Relaxed surfaces of NiCuGa3 (P3m1)

Miller indices refer to the conventional cell with roughly a = 4.1 Å, c = 5.0 Å. A slab's termination, or an adsorbate's site, needn't be the most stable one. Unless it was free, the lattice is the bulk crystal's, which may come from another functional.

A (11-20) slab (6 Cu, 18 Ga and 6 Ni atoms), relaxed in r2SCAN:
30
Lattice="4.8657 0 0 0 7.0903 0 0 0 24.374" pbc="T T F"
Ga 0.2 7.084 6.89
Ga 1.688 2.457 6.98
Ga 3.085 4.729 6.978
Cu 4.151 2.356 7.075
Ni 0.627 4.748 7.166
Ga 3.028 1.178 8.985
Ga 1.711 5.929 9.046
Ga 0.143 3.525 9.115
Ni 0.601 1.149 9.177
Cu 4.133 5.93 9.158
Ga 1.713 2.333 11.137
Ga 3.023 4.726 11.131
Cu 4.116 2.352 11.162
Ni 0.605 4.704 11.175
Ga 0.152 7.068 11.18
Ni 0.605 1.159 13.199
Ga 3.023 1.181 13.243
Ga 0.152 3.523 13.194
Ga 1.713 5.878 13.237
Cu 4.116 5.897 13.212
Cu 4.133 2.385 15.216
Ni 0.601 4.694 15.197
Ga 1.711 2.384 15.328
Ga 0.143 7.07 15.259
Ga 3.028 4.723 15.389
Ni 0.627 1.203 17.208
Cu 4.151 5.901 17.299
Ga 3.085 1.184 17.396
Ga 1.688 6.002 17.394
Ga 0.2 3.539 17.484

A (01-11) slab (5 Cu, 15 Ga and 5 Ni atoms), relaxed in r2SCAN with the first 9 atoms held:
25
Lattice="4.0936 0 0 -2.0468 6.0203 0 0 0 27.338" pbc="T T F"
Ni 0 3.285 11.361
Ga 2.047 4.866 11.672
Ga 0 1.31 12.801
Cu 2.047 2.882 13.117
Ga 0 4.299 13.547
Ni 2.047 5.373 14.227
Ga 2.047 0.933 14.537
Ga 2.047 3.398 15.666
Cu 0 4.97 15.983
Ga 2.047 3.386 7.279
Cu 0 4.85 7.477
Ga 0 0.173 7.658
Ni 2.047 1.208 8.448
Ga 0 2.748 8.75
Ga 0 5.265 9.946
Cu 0 0.802 10.25
Ga 2.047 2.229 10.632
Ga 0 0.34 16.453
Ni 2.047 1.429 17.059
Ga 0 2.974 17.372
Ga 0 5.537 18.563
Cu 0 1.006 18.916
Ga 2.047 2.215 19.533
Ni 0 3.461 19.708
Ga 2.047 4.76 19.966

A (10-10) slab (4 Cu, 12 Ga and 4 Ni atoms), relaxed in r2SCAN with the first 7 atoms held:
20
Lattice="4.0936 0 0 0 4.8657 0 0 0 27.1389" pbc="T T F"
Ni 0 0.621 11.797
Ga 0 3.043 11.797
Ga 2.047 1.715 12.979
Cu 2.047 4.127 12.979
Ga 0 0.153 14.16
Ni 2.047 0.621 15.342
Ga 2.047 3.043 15.342
Ga 0 0.385 6.991
Ni 2.047 0.588 8.207
Ga 2.047 3.028 8.179
Ga 0 1.717 9.436
Cu 0 4.129 9.445
Ga 2.047 0.137 10.577
Cu 0 4.136 16.493
Ga 0 1.733 16.633
Ga 2.047 0.131 17.673
Ni 0 0.599 18.879
Ga 0 3.046 19.127
Cu 2.047 4.12 19.917
Ga 2.047 1.658 19.979

A (01-12) slab (6 Cu, 18 Ga and 6 Ni atoms), relaxed in r2SCAN with the first 10 atoms held:
30
Lattice="4.0936 0 0 0 8.5993 0 0 0 24.4618" pbc="T T F"
Ga 0 0.166 11.131
Cu 2.047 4.454 11.149
Ga 0 5.933 11.082
Ga 0 2.866 11.374
Ni 2.047 7.172 11.365
Ga 2.047 0.256 13.088
Ga 2.047 3.089 13.137
Cu 0 7.377 13.155
Ni 0 1.496 13.371
Ga 2.047 5.789 13.38
Ga 0 0.116 6.896
Ga 0 2.958 6.92
Cu 2.047 7.321 7.146
Ga 0 5.637 7.254
Ni 2.047 1.278 7.407
Ga 2.047 3.106 8.866
Cu 0 1.596 9.144
Ga 2.047 5.824 9.061
Ni 0 4.267 9.421
Ga 2.047 8.597 9.391
Cu 2.047 1.65 15.128
Ga 0 5.908 15.146
Ga 0 3.059 15.289
Ni 2.047 4.377 15.32
Ga 0 0.139 15.435
Ga 2.047 0.147 17.237
Cu 0 4.544 17.218
Ni 0 7.19 17.206
Ga 2.047 5.959 17.382
Ga 2.047 2.864 17.48
